Relaxed structures: I-42m Cu2CdSnS4(001) on Pnma BaH2(100)

2 cells of Cu2CdSnS4(001) on 2 of BaH2(100), with [110] along [001]; the film is strained by +5.0% and −0.4% in the plane and −3.4% along its normal. The learned potential PET-MAD placed the film on the substrate, for up to three pairs of terminations. DFT then relaxed up to 6 Å on each side of the interface, with the rest of the substrate held and the rest of the film rigid, and the same atoms of each slab alone.

The interface (24 Ba, 10 Cd, 20 Cu, 48 H, 40 S and 10 Sn atoms), relaxed in r2SCAN+rVV10:
152
Lattice="0 7.8268 0 -8.2546 0 0 0 0 60.48" pbc="T T F"
H -5.154 5.334 7.738
H -1.026 5.334 7.738
H -5.153 0.617 8.077
H -1.026 0.617 8.077
Ba -7.216 6.835 8.671
Ba -3.088 6.835 8.671
Ba -5.155 3.038 9.01
Ba -1.028 3.038 9.01
H -7.222 4.38 9.656
H -3.095 4.38 9.656
H -7.22 1.414 10.314
H -3.093 1.414 10.314
H -5.159 6.381 10.791
H -1.032 6.381 10.791
H -5.158 3.36 11.593
H -1.03 3.36 11.593
Ba -7.22 4.818 12.227
Ba -3.093 4.818 12.227
Ba -5.158 0.873 12.309
Ba -1.031 0.873 12.309
H -7.223 7.278 12.988
H -3.095 7.278 12.988
H -7.223 2.487 13.771
H -3.095 2.487 13.771
H -5.159 5.339 14.168
H -1.032 5.339 14.168
H -5.159 0.549 14.952
H -1.032 0.549 14.952
Ba -7.223 6.934 15.588
Ba -3.095 6.934 15.588
Ba -5.159 3.02 15.724
Ba -1.032 3.02 15.724
H -7.223 4.462 16.361
H -3.095 4.462 16.361
H -7.223 1.426 17.144
H -3.095 1.426 17.144
H -5.159 6.401 17.541
H -1.032 6.401 17.541
H -5.159 3.365 18.325
H -1.032 3.365 18.325
Ba -7.223 4.806 18.962
Ba -3.095 4.806 18.962
Ba -5.159 0.893 19.097
Ba -1.032 0.893 19.097
H -7.223 7.278 19.734
H -3.095 7.278 19.734
H -7.223 2.487 20.517
H -3.095 2.487 20.517
H -5.159 5.339 20.915
H -1.032 5.339 20.915
H -5.159 0.549 21.698
H -1.032 0.549 21.698
Ba -3.078 6.913 22.336
Ba -5.189 3.05 22.394
Ba -7.232 6.954 22.384
Ba -1.037 3.024 22.458
H -3.096 4.439 23.082
H -7.255 4.483 23.072
H -7.241 1.491 23.834
H -2.998 1.416 23.963
H -5.047 6.285 24.292
H -1.127 6.43 24.323
H -5.227 3.381 24.851
H -1.075 3.41 25.073
Ba -5.126 0.848 25.727
Ba -3.213 4.675 25.705
Ba -7.247 4.805 25.715
Ba -0.91 0.974 25.855
H -7.208 7.312 25.966
H -3.026 7.149 26.731
H -6.928 2.488 26.896
H -4.176 2.83 27.175
Cu -5.644 2.902 27.89
Cu -2.187 6.908 28.072
S -1.436 4.918 28.606
S -5.794 4.99 28.702
S -5.602 0.841 28.943
S -1.628 1.109 28.924
Cd -3.629 4.956 30.089
Sn -7.741 5.013 30.174
Sn -3.644 1.036 30.3
Cd -7.725 1.066 30.308
S -3.618 2.991 31.728
S -7.749 3.136 31.74
S -7.763 6.838 31.786
S -3.597 6.922 31.756
Cu -5.684 3.014 32.83
Cu -1.554 3.016 32.833
Cu -5.672 6.923 32.835
Cu -1.559 6.924 32.857
S -5.763 1.054 34.043
S -1.476 1.056 34.041
S -5.604 4.97 34.041
S -1.636 4.967 34.043
Sn -7.747 1.053 35.477
Cd -3.619 1.053 35.463
Cd -7.746 4.966 35.463
Sn -3.62 4.966 35.477
S -7.745 2.944 36.998
S -3.624 3.075 36.998
S -3.618 6.858 36.998
S -7.751 6.989 36.998
Cu -5.686 3.013 38.09
Cu -1.559 3.011 38.091
Cu -5.687 6.925 38.091
Cu -1.559 6.926 38.09
S -5.604 1.056 39.287
S -1.636 1.054 39.289
S -5.763 4.967 39.289
S -1.476 4.97 39.287
Cd -7.746 1.053 40.709
Sn -3.62 1.053 40.723
Sn -7.747 4.966 40.723
Cd -3.619 4.966 40.709
S -3.618 2.944 42.243
S -7.751 3.075 42.243
S -7.745 6.858 42.243
S -3.624 6.989 42.243
Cu -5.687 3.011 43.337
Cu -1.559 3.013 43.336
Cu -5.686 6.926 43.336
Cu -1.559 6.925 43.337
S -5.763 1.054 44.535
S -1.476 1.056 44.533
S -5.604 4.97 44.533
S -1.636 4.967 44.535
Sn -7.747 1.053 45.969
Cd -3.619 1.053 45.954
Cd -7.746 4.966 45.954
Sn -3.62 4.966 45.969
S -7.745 2.944 47.489
S -3.624 3.075 47.489
S -3.618 6.858 47.489
S -7.751 6.989 47.489
Cu -5.687 3.009 48.59
Cu -1.559 3.006 48.568
Cu -5.686 6.92 48.568
Cu -1.559 6.922 48.59
S -5.598 1.044 49.757
S -1.643 1.06 49.761
S -5.771 4.974 49.761
S -1.47 4.958 49.757
Cd -7.745 1.048 51.203
Sn -3.622 1.049 51.221
Sn -7.749 4.962 51.221
Cd -3.618 4.962 51.203
S -3.56 2.933 52.747
S -7.815 3.079 52.746
S -7.687 6.846 52.747
S -3.688 6.992 52.746
Cu -5.687 3.004 52.797
Cu -1.56 6.917 52.797

The strained slab of I-42m Cu2CdSnS4(001) alone (10 Cd, 20 Cu, 40 S and 10 Sn atoms), relaxed in r2SCAN+rVV10:
80
Lattice="0 7.8268 0 -8.2546 0 0 0 0 38.4" pbc="T T F"
Cu -5.685 3.002 7.125
Cu -1.557 6.916 7.125
S -5.572 0.889 7.202
S -1.67 1.202 7.203
S -1.444 4.803 7.202
S -5.797 5.116 7.203
Cd -7.747 1.044 8.628
Cd -3.62 4.958 8.627
Sn -3.621 1.045 8.682
Sn -7.748 4.958 8.682
S -3.622 2.944 10.202
S -7.751 3.058 10.202
S -7.75 6.857 10.203
S -3.624 6.971 10.202
Cu -5.686 2.999 11.278
Cu -1.558 3.001 11.286
Cu -5.686 6.914 11.286
Cu -1.56 6.913 11.279
S -5.768 1.042 12.488
S -1.482 1.045 12.485
S -5.609 4.958 12.485
S -1.641 4.955 12.488
Sn -7.752 1.041 13.921
Cd -3.624 1.041 13.907
Cd -7.751 4.954 13.907
Sn -3.625 4.954 13.921
S -7.75 2.932 15.442
S -3.629 3.063 15.442
S -3.623 6.846 15.442
S -7.756 6.977 15.442
Cu -5.691 3.001 16.535
Cu -1.564 2.999 16.535
Cu -5.692 6.913 16.535
Cu -1.564 6.914 16.535
S -5.609 1.045 17.731
S -1.641 1.042 17.733
S -5.768 4.955 17.733
S -1.482 4.958 17.731
Cd -7.751 1.041 19.153
Sn -3.625 1.041 19.167
Sn -7.752 4.954 19.167
Cd -3.624 4.954 19.153
S -3.623 2.932 20.688
S -7.756 3.063 20.688
S -7.75 6.846 20.688
S -3.629 6.977 20.688
Cu -5.692 2.999 21.781
Cu -1.564 3.001 21.78
Cu -5.691 6.914 21.78
Cu -1.564 6.913 21.781
S -5.768 1.042 22.979
S -1.482 1.045 22.977
S -5.609 4.958 22.977
S -1.641 4.955 22.979
Sn -7.752 1.041 24.413
Cd -3.624 1.041 24.399
Cd -7.751 4.954 24.399
Sn -3.625 4.954 24.413
S -7.75 2.932 25.933
S -3.629 3.063 25.933
S -3.623 6.846 25.933
S -7.756 6.977 25.933
Cu -5.692 2.997 27.034
Cu -1.564 2.994 27.013
Cu -5.691 6.908 27.013
Cu -1.564 6.91 27.034
S -5.603 1.033 28.202
S -1.648 1.048 28.205
S -1.476 4.946 28.202
S -5.776 4.962 28.205
Cd -7.75 1.037 29.648
Cd -3.623 4.95 29.648
Sn -3.627 1.037 29.666
Sn -7.754 4.95 29.666
S -3.565 2.921 31.192
Cu -5.692 2.992 31.242
S -7.82 3.067 31.191
S -7.692 6.834 31.192
Cu -1.565 6.906 31.242
S -3.692 6.981 31.191
